Relaxed point defects in Li2Mo3S4 (P-1)

Each is one defect in a periodic cell, named by the atoms that it adds and removes. Nearby atoms may have rearranged, and its site needn't be the most stable one. Unless it was free, the lattice is the bulk crystal's, which may come from another functional.

One S vacancy (Li16Mo24S31), relaxed in r2SCAN:
71
Lattice="5.6545 6.2992 6.6082 6.3686 -7.1601 6.5899 13.9961 -13.0624 -0.1289" pbc="T T T"
S 9.415 -8.51 0.701
S 2.403 -1.951 0.75
S 12.659 -9.176 1.806
S 5.631 -2.603 1.832
Mo 15.042 -9.591 2.545
Mo 8.041 -3.069 2.576
Mo 10.636 -8.35 2.882
Mo 3.598 -1.784 2.944
Mo 16.249 -11.688 3.406
Mo 9.292 -5.207 3.442
Mo 11.893 -10.497 3.731
Mo 4.842 -3.935 3.802
S 15.432 -14.191 3.942
S 15.1 -7.503 3.94
S 8.484 -7.721 3.995
S 8.099 -0.981 3.998
S 7.255 -4.402 4.542
Mo 16.606 -16.23 4.849
Mo 16.231 -9.53 4.818
Mo 9.66 -9.724 4.916
Mo 9.255 -2.99 4.902
S 18.708 -14.911 5.039
S 18.367 -8.175 5.038
S 11.769 -8.416 5.09
S 11.351 -1.666 5.079
Li 13.552 -13.079 5.329
Li 6.712 -6.631 5.505
Li 13.351 -6.419 5.452
Li 6.305 0.124 5.504
S 17.465 -11.558 5.552
S 10.493 -5.046 5.61
Li 13.269 -10.083 6.347
Li 12.872 -3.17 6.394
Li 5.881 3.37 6.442
Li 6.25 -3.417 6.465
Li 17.031 -13.704 6.575
Li 16.715 -7.01 6.565
Li 10.143 -7.198 6.676
Li 9.723 -0.463 6.675
S 15.369 -8.959 7.241
S 8.416 -2.392 7.332
S 14.528 -12.271 7.748
S 14.225 -5.563 7.828
S 7.541 -5.73 7.873
S 7.201 0.995 7.879
Mo 16.637 -10.993 7.99
Mo 16.316 -4.268 8.022
Mo 9.634 -4.456 8.075
Mo 9.292 2.292 8.085
S 18.639 -9.586 8.353
S 11.649 -3.064 8.446
Li 20.01 -13.998 8.693
Li 19.659 -7.268 8.671
Li 12.986 -7.459 8.765
Li 12.633 -0.74 8.779
S 17.798 -13.001 8.925
S 10.795 -6.47 9.009
S 17.471 -6.273 8.95
S 10.441 0.283 9.016
Mo 21.052 -10.009 9.125
Mo 14.087 -3.507 9.199
Mo 16.608 -8.779 9.451
Mo 9.617 -2.235 9.535
Mo 22.305 -12.146 9.998
Mo 15.348 -5.644 10.07
Mo 17.85 -10.923 10.316
Mo 10.845 -4.388 10.403
S 20.263 -11.349 11.089
S 13.296 -4.83 11.159
S 23.507 -11.979 12.166
S 16.582 -5.472 12.227
